Relaxed surfaces of CsSi3P2 (C2/m)

Miller indices refer to the conventional cell with roughly a = 12.8 Å, b = 3.6 Å, c = 25.8 Å, beta = 103.9°. A slab's termination, or an adsorbate's site, needn't be the most stable one. Unless it was free, the lattice is the bulk crystal's, which may come from another functional.

A (001) slab (4 Cs, 8 P and 12 Si atoms), relaxed in r2SCAN+rVV10 with the first 14 atoms held:
24
Lattice="3.6315 0 0 1.8158 6.3962 0 0 0 39.0825" pbc="T T F"
Si 1.816 3.052 12.65
Si 3.632 3.592 13.992
Si 3.632 5.936 14.33
P 3.632 0.094 15.589
Si 3.632 2.34 16.005
P 1.816 2.67 17.303
Cs 3.632 5.525 18.452
Cs 1.816 2.376 20.835
P 1.816 5.902 21.848
Si 3.632 5.596 23.161
P 3.632 3.359 23.615
Si 1.816 2.798 24.862
Si 1.816 0.453 25.187
Si 1.816 6.316 26.54
Cs 1.816 1.13 8.298
P 3.632 3.983 9.311
Si 1.816 4.291 10.62
P 3.632 0.138 11.072
Si 1.816 0.71 12.32
Si 1.816 3.972 26.872
P 3.632 3.403 28.121
Si 3.632 1.16 28.569
P 1.816 0.847 29.876
Cs 1.816 4.393 30.893

A (11-2) slab (12 Cs, 24 P and 36 Si atoms), relaxed in r2SCAN+rVV10 with the first 28 atoms held:
72
Lattice="6.6489 0 0 -1.3681 25.6336 0 0 0 26.556" pbc="T T F"
Si 1.717 14.908 11.519
Si 1.661 23.961 11.528
Si 0.644 3.829 11.609
Si 0.589 12.882 11.618
Cs 3.708 6.403 11.956
P 3.823 24.494 12.043
Si 5.178 16.775 12.131
Si 3.972 14.722 12.213
Cs 0.183 8.917 12.334
Si 1.849 1.93 12.357
P 0.682 16.457 12.822
Si 4.103 2.392 12.914
P 0.466 5.477 13.139
P 3.575 10.107 13.068
P 0.848 23.032 13.417
P 4.388 18.402 13.488
Si 5.228 0.483 13.642
P 0.632 12.052 13.734
Si 0.833 0.945 14.199
Cs 1.131 19.592 14.222
Si 3.99 13.787 14.343
Si 2.784 11.733 14.425
P 4.14 4.015 14.513
Cs 4.255 22.106 14.6
Si 0.725 15.627 14.938
Si 0.67 24.68 14.947
Si 6.302 4.548 15.027
Si -0.403 13.6 15.037
Cs 0.167 10.291 7.465
Si 0.572 2.766 7.99
Cs 4.866 5.539 8.283
Si 4.892 13.357 8.377
P 3.847 23.669 8.791
Si 2.564 1.872 9.138
Si 2.701 13.44 9.158
P 1.473 15.323 9.289
Si 5.154 1.832 9.364
Si 5.804 15.222 9.413
P 1.733 4.018 9.603
P 4.37 9.161 9.608
P 2.244 22.653 9.772
P 5.286 17.3 9.965
P 1.786 11.633 10.13
Cs 2.104 18.652 10.186
Si 4.617 25.36 10.154
Si 1.715 0.24 10.675
Si 5.022 13.103 10.793
Cs -1.064 21.321 10.775
Si 3.755 10.715 10.938
P 5.152 3.296 11.086
P 2.811 25.212 15.47
Si 4.208 17.793 15.618
Cs 2.378 7.188 15.781
Si 2.94 15.406 15.763
Si 0.967 2.635 15.881
Si 3.345 3.149 16.402
Cs 5.858 9.857 16.37
P -0.472 16.876 16.426
P 2.677 11.209 16.591
P 5.719 5.856 16.784
P 3.593 19.348 16.948
P -0.419 24.49 16.953
Si 2.159 13.287 17.143
Si 4.177 1.043 17.191
P -0.159 13.185 17.267
Si 0.118 1.003 17.418
Si 5.262 15.069 17.398
P 4.116 4.84 17.765
Si 3.071 15.152 18.179
Cs 3.097 22.97 18.273
Si 2.11 0.109 18.566
Cs 1.147 18.218 19.091

A (511) slab (24 Cs, 48 P and 72 Si atoms), relaxed in r2SCAN+rVV10 with the first 56 atoms held:
144
Lattice="11.1057 0 0 -0.6435 26.1032 0 0 0 28.4701" pbc="T T F"
Si 1.219 25.47 12.045
Cs 9.434 6.133 12.052
Si 8.006 25.097 12.12
Si 4.636 8.508 12.21
Si 10.225 14.125 12.24
Si 6.211 23.639 12.33
Cs 5.427 16.499 12.398
Si 1.893 23.266 12.405
P 0.378 8.872 12.588
P 0.089 21.892 12.627
Si 6.535 11.882 12.705
Si 6.932 21.423 12.757
Cs 1.626 3.421 12.862
Si 2.215 12.147 12.963
P 3.328 6.888 13.092
P 5.258 19.96 13.144
P 6.634 2.094 13.316
P 8.565 15.166 13.368
Si 9.677 9.908 13.498
Cs 10.266 18.634 13.598
Si 4.96 0.632 13.703
P 0.697 0.162 13.833
Si 5.358 10.172 13.755
P 0.408 13.183 13.872
Cs 6.465 5.555 14.062
Si 5.038 24.518 14.13
Si 9.356 24.891 14.055
Si 1.667 7.93 14.22
Si 7.257 13.546 14.25
Si 3.242 23.061 14.34
Cs 2.458 15.921 14.408
Si 10.03 22.688 14.415
P 8.515 8.293 14.598
P 8.226 21.314 14.637
Si 3.566 11.304 14.715
Si 3.963 20.844 14.767
Cs 9.763 2.842 14.872
Si 10.352 11.568 14.973
P 0.359 6.31 15.102
P 2.289 19.382 15.154
P 3.666 1.516 15.326
P 5.596 14.588 15.378
Si 6.708 9.329 15.508
Cs 7.297 18.055 15.608
Si 1.991 0.053 15.713
Si 2.389 9.594 15.765
P 8.191 25.687 15.843
P 8.545 12.604 15.882
Cs 3.496 4.976 16.072
Si 2.069 23.94 16.14
Si 6.387 24.313 16.065
Si 9.804 7.351 16.23
Si 4.288 12.968 16.26
Si 0.274 22.482 16.35
Cs 10.595 15.343 16.418
Si 7.061 22.109 16.425
Cs 1.402 15.354 6.949
Cs 9.398 4.7 8.023
Si 1.947 25.278 8.556
Si 2.131 12.439 8.679
P 6.034 23.114 8.661
Si -0.171 9.02 8.835
P 6.25 10.788 8.776
Cs 2.696 6.643 8.998
P 8.951 8.183 8.952
P 0.052 21.54 9.017
P 4.008 15.531 9.231
Si 7.198 24.803 9.217
P 1.309 3.457 9.344
Si 1.535 23.129 9.342
Cs 5.388 19.904 9.352
Si 7.27 12.624 9.495
P 6.655 0.603 9.639
Si 0.246 11.231 9.654
Si 4.112 11.364 9.659
P 5.91 14.519 9.867
Si 0.005 1.965 10.004
Cs 8.624 16.926 10.047
Si 0.079 25.784 10.011
Si 3.889 25.711 10.058
Si 7.379 9.218 10.167
Si 2.318 14.257 10.239
Cs 5.013 3.611 10.34
Si 9.279 24.383 10.261
Si 4.799 23.645 10.472
P 3.315 9.507 10.629
Si 9.506 12.436 10.616
Si 9.837 22.093 10.736
P 3.073 22.224 10.72
P 6.19 7.51 10.964
P 0.522 15.525 11.013
P 9.32 2.658 11.101
P 8.253 20.539 11.134
Si 5.069 12.838 11.17
Cs 2.018 19.044 11.275
Si 1.487 10.492 11.507
Si 7.783 1.12 11.664
Si 8.324 10.735 11.74
P 3.67 0.715 11.836
P 3.389 13.861 12.178
P 5.534 7.615 16.292
P 5.253 20.761 16.634
Si 0.6 10.741 16.73
Si 1.141 20.356 16.806
Si 7.436 10.984 16.963
Cs 6.906 2.432 17.195
P 0.67 0.937 17.336
Si 3.854 8.638 17.3
P -0.397 18.818 17.37
P 8.402 5.951 17.457
P 2.734 13.966 17.506
Si 9.548 25.487 17.734
P 5.609 11.969 17.841
P 5.207 25.355 17.75
Si 10.523 9.039 17.854
Si 3.481 23.934 17.999
Cs 3.911 17.865 18.13
Si 6.606 7.219 18.231
Si 10.107 23.197 18.209
Si 1.544 12.258 18.303
Cs 0.3 4.55 18.423
Si 4.391 21.868 18.412
Si 8.919 19.51 18.466
Si 8.201 21.795 18.459
P 3.013 6.957 18.603
Si 4.811 10.112 18.811
Si 8.677 10.245 18.817
P 2.269 20.873 18.831
Si 1.654 8.852 18.975
Cs 3.536 1.572 19.118
P 7.614 18.019 19.126
Si 6.745 24.45 19.128
P 4.916 5.945 19.239
Si 1.082 22.776 19.253
P -0.028 13.293 19.518
Cs 6.227 14.833 19.472
P 8.228 26.039 19.453
Si 9.094 12.456 19.635
P 2.674 10.687 19.694
Si 6.793 9.037 19.791
P 2.246 24.465 19.809
Si 6.333 22.301 19.914
Cs 10.632 16.776 20.447
Cs 7.521 6.122 21.521

A (31-5) slab (16 Cs, 32 P and 48 Si atoms), relaxed in r2SCAN+rVV10 with the first 34 atoms held:
96
Lattice="8.4015 0 0 0.255 26.916 0 0 0 26.6687" pbc="T T F"
Si 0.7 26.113 11.477
Si 5.792 24.395 11.68
Si 2.988 10.957 11.786
Si 3.943 13.141 11.808
Cs 7.761 8.534 11.971
Cs 6.942 19.384 12.121
Si 2.359 14.777 12.284
Si 3.313 16.961 12.306
Si 0.51 3.523 12.412
Si 5.602 1.805 12.615
Si 2.229 0.063 12.77
P 7.332 11.857 12.846
P 1.903 18.613 12.934
P 7.502 25.31 12.887
Cs 1.013 22.368 13.219
P 4.364 23.609 13.239
Si 5.728 13.389 13.343
Si 6.621 15.532 13.325
P 7.985 5.311 13.429
Cs 2.935 6.553 13.45
P 2.044 10.307 13.735
P 4.846 3.61 13.782
P 5.017 17.063 13.823
Si 1.463 1.942 13.898
Si 6.492 0.199 14.053
Si 3.437 25.398 14.256
Si 0.634 11.96 14.362
Si 1.588 14.143 14.385
Cs 5.407 9.536 14.548
Cs 4.587 20.386 14.697
Si 8.406 15.78 14.86
Si 0.959 17.963 14.883
Si 6.557 4.525 14.989
Si 3.247 2.807 15.192
Cs 7.941 4.015 7.926
Cs 2.087 8.335 8.27
P 4.747 2.525 8.59
P 6.681 8.161 8.577
Si 2.67 25.757 8.637
P 1.402 1.014 8.672
P 1.43 14.87 8.725
Cs 3.793 22.403 8.67
Si 6.575 11.916 8.863
Si 2.564 13.119 9.136
Si 5.734 0.683 9.248
Cs 1.012 18.245 9.259
Si 5.71 9.792 9.478
Si 8.462 22.842 9.453
Si 4.855 13.331 9.587
Si 2.847 2.319 9.886
Si 7.988 0.833 10.062
P 1.525 11.301 10.062
P 1.389 24.507 10.126
Si 4.681 25.916 10.087
Si 5.271 15.541 10.26
P 4.202 17.436 10.311
Cs 5.27 5.502 10.625
P 6.638 22.595 10.618
P 1.911 4.22 10.712
Si 7.997 12.369 10.713
Si 0.52 14.504 10.747
P 4.275 9.25 11.103
P 7.234 2.64 11.224
P 7.273 16.022 11.181
Si 3.852 0.883 11.394
Si 8.241 1.122 15.275
P 5.114 26.28 15.445
P 5.075 12.898 15.487
P 8.074 19.67 15.566
Si 3.427 14.416 15.921
Si 4.352 16.551 15.955
Cs 7.079 23.419 16.043
P 2.036 24.7 15.956
P 5.71 6.326 16.05
P 8.147 11.485 16.358
Si 7.077 13.38 16.409
P 2.558 4.414 16.543
Si 4.106 1.172 16.607
Si 7.668 3.004 16.582
P 2.423 17.619 16.607
Si 1.1 26.601 16.783
Si 7.494 15.59 17.082
Si 3.887 6.078 17.215
Si 6.639 19.128 17.191
Si 6.36 1.321 17.421
Cs 2.935 10.675 17.409
Si 1.383 15.801 17.532
Si 5.773 17.005 17.806
P 2.518 14.05 17.944
P 2.29 0.99 17.997
Si 1.278 3.164 18.032
Cs 0.155 6.518 17.998
P 5.668 20.76 18.092
P 7.602 26.396 18.078
Cs 1.86 20.586 18.398
Cs 4.408 24.906 18.743

A (51-2) slab (20 Cs, 40 P and 60 Si atoms), relaxed in r2SCAN+rVV10 with the first 46 atoms held:
120
Lattice="11.1057 0 0 1.556 25.1029 0 0 0 26.7659" pbc="T T F"
P 5.596 16.367 11.477
Si 12.1 22.214 11.472
Si 3.566 13.019 11.623
Cs 1.626 4.922 11.718
Si 10.352 13.338 11.809
Si 1.863 0.79 11.898
Si 1.667 9.625 11.953
Si 8.65 0.446 12.061
P 8.515 10.069 12.232
P 10.426 20.888 12.198
Cs 10.595 17.349 12.306
Cs 6.465 7.282 12.37
P 8.545 14.562 12.444
P 6.634 3.743 12.477
Si 8.411 24.185 12.615
Si 4.288 15.006 12.723
Si 4.092 23.841 12.778
Si 6.708 11.293 12.867
Cs 4.328 19.709 12.958
Si 2.389 11.612 13.053
Si 4.96 2.417 13.204
P 11.465 8.264 13.198
P 2.289 22.56 13.323
P 0.697 1.992 13.443
P 2.627 16.288 13.567
Si 9.132 22.136 13.562
Si 11.703 12.941 13.713
Cs 9.763 4.843 13.808
Si 7.383 13.259 13.899
Si 10 0.711 13.988
Si 9.804 9.546 14.043
Si 5.681 0.368 14.151
P 5.547 9.99 14.322
P 7.457 20.809 14.289
Cs 7.627 17.27 14.396
Cs 3.496 7.203 14.46
P 5.576 14.483 14.534
P 3.666 3.665 14.567
Si 5.442 24.106 14.705
Si 1.319 14.927 14.813
Si 12.229 23.762 14.868
Si 3.74 11.214 14.957
Cs 1.36 19.63 15.048
Si 10.526 11.533 15.143
Si 1.991 2.338 15.294
P 8.496 8.186 15.289
Cs 2.218 7.741 7.645
P 4.247 13.934 8.214
P 1.309 4.252 8.346
Cs 10.53 20.149 8.383
Si 4.134 24.902 8.575
P 6.247 9.429 8.875
Si 2.175 11.132 8.915
Si 10.584 15.929 8.865
Cs 4.938 4.282 8.953
P 8.178 22.749 9.145
Cs 3.057 17.114 9.211
P 6.701 1.339 9.305
Si 11.08 2.936 9.255
Si 7.255 11.397 9.324
P 8.507 16.416 9.322
Si 6.063 13.411 9.396
Si 9.407 24.486 9.377
Si 2.529 13.324 9.574
Cs 9.461 7.37 9.669
Si 0.691 0.677 9.844
Si 3.757 22.992 9.826
Si 4.542 0.534 9.924
Si 4.269 10.022 9.886
P 2.32 21.305 9.894
P 11.523 10.193 10.092
P 11.62 14.466 10.212
P 9.327 3.817 10.273
Si 11.516 24.368 10.463
Si 9.568 11.379 10.708
Si 7.228 15.095 10.657
Cs 7.325 19.618 10.659
Si 7.009 23.73 10.81
Si 5.363 11.738 11.037
Si 7.811 2.42 11.115
P 3.334 8.373 11.085
P 3.672 2.049 11.367
P 5.278 22.44 11.395
P 8.814 2.112 15.371
P 10.419 22.503 15.399
Si 8.729 12.814 15.729
P 10.757 16.179 15.681
Si 6.28 22.132 15.651
Si 7.083 0.822 15.956
Cs 6.767 4.934 16.107
Si 6.864 9.457 16.109
Si 4.524 13.174 16.058
Si 2.575 0.184 16.303
P 4.765 20.735 16.493
P 2.472 10.086 16.554
P 2.569 14.36 16.674
Si 9.549 24.019 16.842
Si 10.335 1.56 16.94
P 0.666 3.248 16.872
Si 9.823 14.53 16.88
Si 2.295 23.876 16.922
Cs 4.631 17.182 17.097
Si 11.563 11.229 17.192
Si 4.685 0.066 17.389
P 5.584 8.136 17.444
Si 8.029 11.142 17.37
Si 6.836 13.155 17.442
Si 3.012 21.617 17.511
P 7.391 23.214 17.461
P 5.914 1.803 17.621
Cs 11.035 7.438 17.555
Cs 9.153 20.271 17.813
Si 3.508 8.623 17.901
Si 11.917 13.42 17.851
P 7.844 15.123 17.891
Si 11.514 24.753 18.191
Cs 3.562 4.403 18.383
P 1.678 20.3 18.42
P 9.844 10.618 18.552
Cs 11.874 16.812 19.121

A (10-1) slab (8 Cs, 16 P and 24 Si atoms), relaxed in r2SCAN+rVV10:
48
Lattice="3.6315 0 0 0 25.9188 0 0 0 28.1825" pbc="T T F"
Cs 0 17.334 7.983
P 1.816 2.071 8.149
Si 0 12.992 8.548
P 1.816 14.395 8.529
Si 0 1.212 9.032
P 0 21.354 9.263
Cs 0 5.041 9.73
Si 1.816 22.518 9.675
P 1.816 8.286 10.326
Si 0 11.814 10.639
Si 1.816 15.031 10.775
Si 0 25.802 10.936
Si 0 9.431 10.997
Si 1.816 24.372 11.111
P 0 16.308 11.268
Si 1.816 12.838 11.644
Cs 1.816 19.453 11.915
P 1.816 2.916 12.508
Si 0 1.582 12.609
P 0 9.224 13.292
Si 1.816 23.454 13.291
P 0 22.092 13.484
Cs 1.816 6.348 13.701
Si 1.816 12.495 13.948
Si 1.816 10.205 14.235
Cs 1.816 16.353 14.481
P 0 0.608 14.698
P 0 13.477 14.891
Si 1.816 25.165 14.891
Si 0 21.119 15.574
P 1.816 19.784 15.674
Cs 1.816 3.247 16.267
Si 1.816 9.862 16.539
P 0 6.392 16.914
Si 1.816 24.248 17.072
Si 0 13.269 17.186
Si 0 22.818 17.247
Si 1.816 7.67 17.407
Si 0 10.887 17.544
P 1.816 14.415 17.857
Si 1.816 0.182 18.508
Cs 0 17.66 18.452
P 0 1.346 18.92
Si 0 21.488 19.15
Si 0 9.708 19.635
P 1.816 8.306 19.653
P 1.816 20.63 20.034
Cs 0 5.367 20.2

A (10-1) slab (8 Cs, 16 P and 24 Si atoms), relaxed in r2SCAN+rVV10:
48
Lattice="3.6315 0 0 0 25.9188 0 0 0 28.1825" pbc="T T F"
Cs 0 17.187 7.883
P 1.816 2.105 8.17
Si 0 12.906 8.503
P 1.816 14.317 8.499
Si 0 1.243 9.047
P 0 21.428 9.231
Si 1.816 22.582 9.67
Cs 0 5.103 9.768
P 1.816 8.266 10.356
Si 0 11.791 10.63
Si 1.816 15.005 10.725
Si 0 9.418 11.018
Si 0 25.849 10.965
Si 1.816 24.421 11.12
P 0 16.294 11.201
Si 1.816 12.822 11.628
Cs 1.816 19.442 11.835
P 1.816 2.941 12.572
Si 0 1.608 12.66
P 0 9.219 13.311
Si 1.816 23.46 13.283
P 0 22.091 13.449
Cs 1.816 6.361 13.771
Si 1.816 12.494 13.934
Si 1.816 10.206 14.248
Cs 1.816 16.339 14.411
P 0 0.61 14.734
P 0 13.482 14.871
Si 1.816 25.16 14.9
Si 0 21.093 15.523
P 1.816 19.76 15.611
Cs 1.816 3.259 16.347
Si 1.816 9.878 16.554
P 0 6.407 16.982
Si 1.816 24.199 17.062
Si 0 13.283 17.165
Si 0 22.77 17.218
Si 1.816 7.696 17.458
Si 0 10.91 17.552
P 1.816 14.435 17.827
Cs 0 17.597 18.415
Si 1.816 0.118 18.512
P 0 1.273 18.952
Si 0 21.457 19.136
P 1.816 8.383 19.684
Si 0 9.794 19.68
P 1.816 20.596 20.013
Cs 0 5.513 20.299

A (310) slab (16 Cs, 32 P and 48 Si atoms), relaxed in r2SCAN+rVV10 with the first 39 atoms held:
96
Lattice="8.4015 0 0 3.6265 25.4127 0 0 0 27.317" pbc="T T F"
Cs 3.367 18.475 11.718
Si 10.566 24.699 11.689
Cs 3.052 5.856 11.817
Cs 6.942 16.017 11.987
Cs 6.627 3.399 12.086
Si 11.456 22.586 12.115
P 5.017 13.154 12.278
P 10.305 14.941 12.298
Si 1.848 0.87 12.385
P 6.718 19.534 12.365
Si 8.406 11.521 12.522
Si 3.374 9.787 12.731
Si 6.681 8.039 12.885
P 9.857 21.18 12.923
Si 6.427 24.167 12.864
P 6.184 0.251 13.61
Si 9.36 13.392 13.648
Si 4.839 22.676 13.669
Si 4.266 11.644 13.802
Si 7.635 9.909 14.012
Si 5.792 20.56 14.148
P 0.921 1.896 14.169
P 5.736 6.49 14.235
P 2.623 8.277 14.255
Cs 9.414 18.032 14.447
Si 8.211 24.257 14.418
Cs 9.099 5.414 14.546
Cs 4.587 15.575 14.717
Cs 4.272 2.956 14.815
Si 9.101 22.144 14.844
P 2.662 12.712 15.008
P 7.95 14.498 15.027
Si 7.894 0.428 15.114
P 4.364 19.092 15.094
Si 6.051 11.079 15.251
Si 9.42 9.345 15.46
Si 4.326 7.597 15.614
Si 4.073 23.725 15.594
P 7.502 20.737 15.652
Cs 9.638 15.139 7.584
Si 8.524 11.841 8.233
P 4.448 3.251 8.357
Cs 0.932 4.098 8.361
Cs 5.556 6.61 8.386
Si 5.924 14.862 8.45
Si 1.453 0.464 8.599
P 7.537 9.716 8.716
Cs 5.94 19.464 8.729
P 2.458 8.203 8.953
Si 3.456 10.144 9.201
P 7.213 13.329 9.439
Si 3.441 1.785 9.481
P 4.115 15.371 9.563
P 9.171 20.415 9.631
Si 9.989 22.442 9.582
Si 2.151 11.971 9.667
Si 5.207 23.866 9.825
Si 8.991 24.527 9.894
Si 5.711 10.153 10.025
P 3.782 22.058 9.966
Si 8.977 8.692 10.173
P 0.425 0.25 10.762
Si 3.259 13.775 10.94
Si 7.265 23.284 10.918
Si 6.535 12.03 11.106
P 8.044 6.991 11.345
Si 1.604 10.4 11.348
P 4.992 8.645 11.55
Si 8.048 21.104 11.48
P 3.183 2.387 11.569
Si 7.062 12.828 16.345
Si 10.952 22.164 16.321
Si 1.904 11.223 16.52
P 7.356 25.099 16.475
P 6.761 1.408 16.78
Si 5.466 9.454 16.881
P 3.48 6.042 17.017
Si 3.728 20.181 17.005
P 8.761 8.078 17.143
Si 4.175 11.289 17.341
Si 5.708 23.603 17.31
Si 9.424 24.96 17.342
P 5.153 13.266 17.564
Cs 6.902 17.638 17.556
Si 6.837 21.544 17.659
P 8.489 11.76 17.808
P 10.191 19.361 17.948
Cs 1.561 2.075 18.027
Cs 10.349 14.753 18.062
Si 1.693 6.59 18.15
Si 7.478 9.625 18.321
Si 9.338 21.372 18.252
Si 10.725 23.343 18.436
P 5.236 20.345 18.643
Cs 6.363 6.254 18.999
P 4.33 24.172 19.024

A (11-3) slab (16 Cs, 32 P and 48 Si atoms), relaxed in r2SCAN+rVV10 with the first 35 atoms held:
96
Lattice="6.6489 0 0 -2.3598 26.5733 0 0 0 29.564" pbc="T T F"
P 6.124 2.715 12.56
P 1.674 15.988 12.581
Si 0.457 26.203 12.644
Si 1.636 3.309 13.002
Cs 4.7 5.907 13.016
P -1.269 18.003 12.991
Cs 1.175 8.449 13.067
P 4.566 9.722 13.641
Cs 2.123 19.277 13.566
Cs -1.403 21.819 13.617
Si 1.661 24.417 13.63
Si 2.84 1.523 13.989
P 1.624 11.738 14.052
P 3.823 25.011 14.073
P 1.457 5.141 14.308
Si 4.982 13.537 14.433
Si 5.095 2.052 14.482
Si 3.776 11.511 14.778
Si 1.717 15.438 14.786
Si 0.589 13.441 15.145
Si -1.471 17.368 15.152
Si 6.22 0.253 15.449
Si 3.972 15.342 15.498
P 0.848 23.738 15.623
Si 1.825 0.783 15.942
P 5.132 3.867 15.858
P 0.682 17.141 15.879
Si 0.644 4.462 16.3
Cs 3.708 7.059 16.314
P 4.388 19.156 16.289
Cs 0.183 9.601 16.364
P 3.575 10.875 16.939
Cs 1.131 20.43 16.864
Cs 4.255 22.972 16.915
Si 0.67 25.569 16.928
Cs 2.901 8.734 7.756
Cs -0.653 21.618 8.227
Si -0.299 10.163 8.419
Si 3.137 12.185 8.714
Si 5.548 12.383 8.852
Si -1.148 25.241 8.948
P 2.657 21.376 9.113
P 2.418 14.307 9.221
P 0.681 0.971 9.285
Si 0.154 14.284 9.29
Cs 5.693 4.159 9.371
P -0.552 16.323 9.693
Cs 2.881 17.876 9.686
Si 0.981 24.873 9.835
P 5.708 9.003 10.144
Si 2.416 1.908 10.301
Si 2.524 23.086 10.367
P 2.739 10.821 10.601
Si 4.021 0.312 10.663
P -1.985 23.962 10.659
P 2.383 3.98 10.967
Si -0.601 12.496 11.171
Si 6.206 0.854 11.275
Si 2.687 14.301 11.486
Si 4.764 10.513 11.571
Si 1.637 12.301 11.894
Si -0.51 16.179 11.936
Si 4.923 14.219 12.235
Si -1.781 25.584 12.189
P 1.747 22.594 12.403
Si 1.838 2.685 17.324
P 0.561 12.829 17.315
P 2.822 26.159 17.377
P 0.542 6.292 17.517
Si 4.087 3.29 17.746
Si 3.888 14.684 17.717
Si 2.736 12.648 17.974
Si 0.729 16.553 18.059
Si -0.473 14.566 18.345
Si 4.586 19.189 18.453
Si 5.104 1.44 18.661
P -0.063 24.888 18.963
Si 2.813 16.102 19.237
Si 0.636 1.971 19.294
P 4.295 4.907 19.277
P -0.469 17.931 19.389
Si 2.264 0.385 19.616
Si -0.217 5.782 19.557
P 3.773 20.711 19.65
Si 1.331 3.989 20.089
Cs 5.573 10.896 20.132
P 2.264 12.334 20.181
Si 1.545 14.371 20.231
Cs 3.314 24.501 20.474
P -0.679 14.507 20.62
P 3.989 1.312 20.651
P -0.374 7.474 20.834
Si 4.829 16.65 20.803
Si 3.457 3.616 20.978
Cs 0.528 20.477 21.318
Cs 2.923 7.212 21.734

A (111) slab (12 Cs, 24 P and 36 Si atoms), relaxed in r2SCAN+rVV10 with the first 28 atoms held:
72
Lattice="6.6489 0 0 1.6072 25.6197 0 0 0 26.5444" pbc="T T F"
P 4.566 7.318 11.419
Si 6.835 23.18 11.513
Si 5.71 25.22 11.611
P 6.372 15.462 11.705
Si 2.708 12.338 11.922
Si 3.645 21.34 12.134
Si 2.441 23.38 12.208
Cs 3.708 3.659 12.339
Si 4.964 11.89 12.483
P 1.624 8.834 12.808
P 5.806 21.622 12.819
Cs 3.115 16.258 12.853
P 0.466 2.337 13.052
Si 6.17 13.804 13.23
Si 3.776 8.266 13.314
P 2.832 19.733 13.493
P 4.14 0.448 13.725
Cs 6.832 5.812 13.691
P 1.674 13.236 13.736
Si 4.982 10.18 14.061
Cs 6.238 18.411 14.206
Si 2.464 24.31 14.336
Si 6.302 0.73 14.41
Si 7.238 9.732 14.622
P 3.575 6.608 14.84
Si 5.843 22.47 14.934
Si 4.719 24.51 15.031
P 5.38 14.752 15.125
Cs 3.809 15.729 7.381
Cs 3.727 2.325 7.509
P 7.13 16.043 8.246
Si 3.4 24.762 8.388
Si 3.331 12.272 8.653
Si 7.852 24.61 9.183
P 2.811 10.032 9.302
P 6.606 22.723 9.297
Si 4.277 22.858 9.389
Si 5.438 12.762 9.522
P 1.225 3.245 9.631
Cs 1.169 6.758 9.771
Si 7.02 14.565 9.77
P 3.668 20.832 9.96
P 5.308 0.809 10.106
P 2.512 13.763 10.194
Cs 7.072 19.155 10.163
Si 4.53 9.258 10.479
Si 6.133 10.899 10.622
Si 3.489 25.013 10.809
Si 0.642 1.68 10.949
Si 1.676 10.421 11.244
Si 1.621 11.649 15.301
Si 2.655 20.39 15.595
Si 8.064 22.677 15.735
Si 3.814 11.171 15.922
Si 5.417 12.812 16.066
Cs 2.874 2.915 16.382
P 0.785 8.307 16.35
P 4.638 21.262 16.438
P 6.278 1.239 16.585
Si 2.927 7.505 16.775
Cs 2.128 15.312 16.773
P 2.072 18.825 16.913
Si 4.508 9.309 17.022
P 7.135 12.038 17.242
Si 7.276 24.832 17.155
P 4.948 24.967 17.248
Si 3.701 23.08 17.361
Si 6.616 9.799 17.891
Si 1.504 22.928 18.156
P 2.817 6.027 18.298
Cs 6.22 19.745 19.036
Cs 6.137 6.341 19.164
